Relaxed point defects in MgCd3O4 (P-43m)

Each is one defect in a periodic cell, named by the atoms that it adds and removes. Nearby atoms may have rearranged, and its site needn't be the most stable one. Unless it was free, the lattice is the bulk crystal's, which may come from another functional.

One interstitial H atom (Cd24HMg8O32, charge +1), relaxed in HSE06:
65
Lattice="9.8754 0 0 0 9.8754 0 0 0 9.8754" pbc="T T T"
Mg 0.017 4.903 0.018
Mg 4.968 4.961 0.011
H 0.441 2.056 0.474
O 0.943 1.362 0.948
O 6.072 1.125 1.142
O 1.151 6.054 1.147
O 8.737 8.715 1.146
O 3.753 8.758 1.13
O 8.776 3.715 1.157
O 3.849 3.82 1.182
O 6.104 6.087 1.156
Cd 4.988 2.467 2.493
Cd 2.485 4.94 2.482
Cd 7.424 4.927 2.457
Cd 4.937 7.403 2.454
Cd 9.871 7.373 2.458
Cd 2.54 9.811 2.543
Cd 7.399 9.852 2.462
Cd 9.78 2.556 2.715
O 8.695 1.105 3.838
O 3.792 1.154 3.79
O 6.096 3.81 3.808
O 3.799 6.096 3.796
O 8.744 6.066 3.795
O 6.066 8.727 3.786
O 1.125 8.758 3.756
O 1.184 3.828 3.856
Mg 4.942 4.955 4.941
Cd 2.457 7.402 4.932
Cd 7.398 7.395 4.922
Mg 4.935 9.862 4.936
Cd 2.499 2.468 4.985
Cd 7.382 2.478 4.978
Mg 0.007 4.964 4.972
Mg 9.863 9.852 4.958
O 1.146 1.126 6.07
O 6.07 1.123 6.072
O 3.811 3.809 6.097
O 8.744 3.794 6.082
O 1.156 6.09 6.101
O 6.09 6.078 6.087
O 3.787 8.723 6.065
O 8.734 8.7 6.087
Cd 0.003 2.453 7.383
Cd 4.979 2.478 7.386
Cd 2.465 4.934 7.418
Cd 7.411 4.938 7.409
Cd 4.929 7.396 7.395
Cd 9.863 7.383 7.42
Cd 7.387 9.845 7.386
Cd 2.466 9.851 7.395
O 3.833 1.108 8.696
O 8.714 1.138 8.709
O 6.082 3.798 8.747
O 3.8 6.067 8.743
O 1.147 8.719 8.736
O 6.082 8.706 8.737
O 1.158 3.729 8.767
O 8.754 6.041 8.755
Cd 2.698 2.555 9.777
Mg 9.793 9.789 9.794
Cd 7.386 2.451 9.871
Cd 2.461 7.375 9.866
Cd 7.418 7.385 9.859
Mg 4.951 9.855 9.866

One interstitial H atom (Cd24HMg8O32, atomic moments summing to 0.5 μB), relaxed in HSE06:
65
Lattice="9.8754 0 0 0 9.8754 0 0 0 9.8754" pbc="T T T"
Cd 7.385 2.453 -0.001
Mg 0.019 4.902 0.016
Mg 4.97 4.96 0.009
H 0.424 2.065 0.457
O 0.926 1.37 0.932
O 6.07 1.122 1.141
O 1.149 6.052 1.146
O 8.738 8.719 1.144
O 3.757 8.76 1.131
O 8.781 3.716 1.156
O 3.852 3.822 1.179
O 6.103 6.084 1.155
Cd 4.983 2.466 2.493
Cd 2.486 4.94 2.483
Cd 7.425 4.925 2.458
Cd 4.937 7.403 2.455
Cd 9.872 7.377 2.46
Cd 2.535 9.825 2.537
Cd 7.4 9.855 2.465
Cd 9.787 2.549 2.711
O 8.697 1.104 3.841
O 3.799 1.151 3.797
O 6.095 3.81 3.807
O 3.802 6.095 3.799
O 8.745 6.063 3.797
O 6.067 8.726 3.788
O 1.129 8.761 3.757
O 1.183 3.829 3.857
Mg 4.943 4.952 4.939
Cd 2.457 7.403 4.933
Cd 7.399 7.394 4.923
Mg 4.94 9.86 4.938
Cd 2.498 2.468 4.984
Cd 7.381 2.479 4.977
Mg 0.01 4.963 4.971
Mg 9.864 9.849 4.957
O 1.144 1.123 6.068
O 6.07 1.124 6.073
O 3.812 3.811 6.095
O 8.745 3.797 6.08
O 1.155 6.089 6.102
O 6.088 6.075 6.085
O 3.79 8.724 6.065
O 8.736 8.7 6.085
Cd 0.002 2.455 7.383
Cd 4.974 2.478 7.387
Cd 2.464 4.932 7.42
Cd 7.411 4.94 7.41
Cd 4.927 7.395 7.396
Cd 9.863 7.383 7.422
Cd 7.386 9.845 7.385
Cd 2.467 9.854 7.396
O 3.836 1.105 8.699
O 8.71 1.138 8.706
O 6.082 3.798 8.746
O 3.802 6.065 8.745
O 1.146 8.721 8.737
O 6.083 8.703 8.737
O 1.159 3.728 8.77
O 8.755 6.039 8.758
Cd 2.693 2.546 9.786
Mg 9.791 9.79 9.788
Cd 2.463 7.378 9.871
Cd 7.419 7.384 9.863
Mg 4.954 9.851 9.865

One interstitial H atom (Cd24HMg8O32, charge -1), relaxed in HSE06:
65
Lattice="9.8754 0 0 0 9.8754 0 0 0 9.8754" pbc="T T T"
Mg 4.9 0.024 0.025
Cd 2.472 2.469 0.022
Cd 7.408 2.489 0.009
Mg 0.025 4.898 0.027
Mg 4.949 4.951 0.005
Cd 2.491 7.404 0.008
O 1.132 1.133 1.133
O 6.109 6.111 1.121
O 6.074 1.154 1.154
O 3.812 3.809 1.16
O 8.744 3.788 1.181
O 1.158 6.07 1.156
O 3.79 8.742 1.179
O 8.753 8.748 1.232
Cd 2.472 0.021 2.469
Cd 7.408 0.009 2.489
Cd 0.026 2.472 2.474
Cd 4.955 2.48 2.48
Cd 2.484 4.949 2.482
Cd 7.409 4.955 2.46
Cd 0.013 7.403 2.488
Cd 4.956 7.41 2.463
O 3.812 1.16 3.809
O 8.743 1.181 3.789
O 1.159 3.817 3.817
O 6.087 3.809 3.808
O 3.806 6.091 3.809
O 8.74 6.065 3.796
O 1.178 8.745 3.79
O 6.064 8.742 3.798
Mg 0.025 0.028 4.899
Cd 2.485 2.482 4.949
Mg 4.944 4.947 4.946
Cd 7.411 7.411 4.933
Mg 4.949 0.005 4.951
Cd 7.408 2.46 4.955
Mg 0.001 4.954 4.955
Cd 2.457 7.408 4.957
O 8.75 8.756 5.947
O 6.108 1.12 6.111
O 1.159 1.157 6.07
O 3.807 3.809 6.092
O 8.739 3.795 6.065
O 1.114 6.118 6.119
O 6.082 6.079 6.078
O 3.797 8.737 6.064
Cd 2.491 0.008 7.404
Cd 0.012 2.488 7.403
Cd 4.955 2.461 7.411
Cd 7.409 4.933 7.41
Cd 2.458 4.956 7.409
Cd 4.938 7.408 7.407
Cd 9.803 7.448 7.45
Cd 7.444 9.812 7.443
H 8.523 8.518 8.522
O 3.79 1.178 8.743
O 8.753 1.23 8.749
O 1.178 3.789 8.745
O 6.063 3.797 8.742
O 3.797 6.064 8.737
O 8.748 5.945 8.755
O 1.232 8.754 8.755
O 5.949 8.75 8.75
Cd 7.445 7.443 9.813
Mg 9.839 9.841 9.842
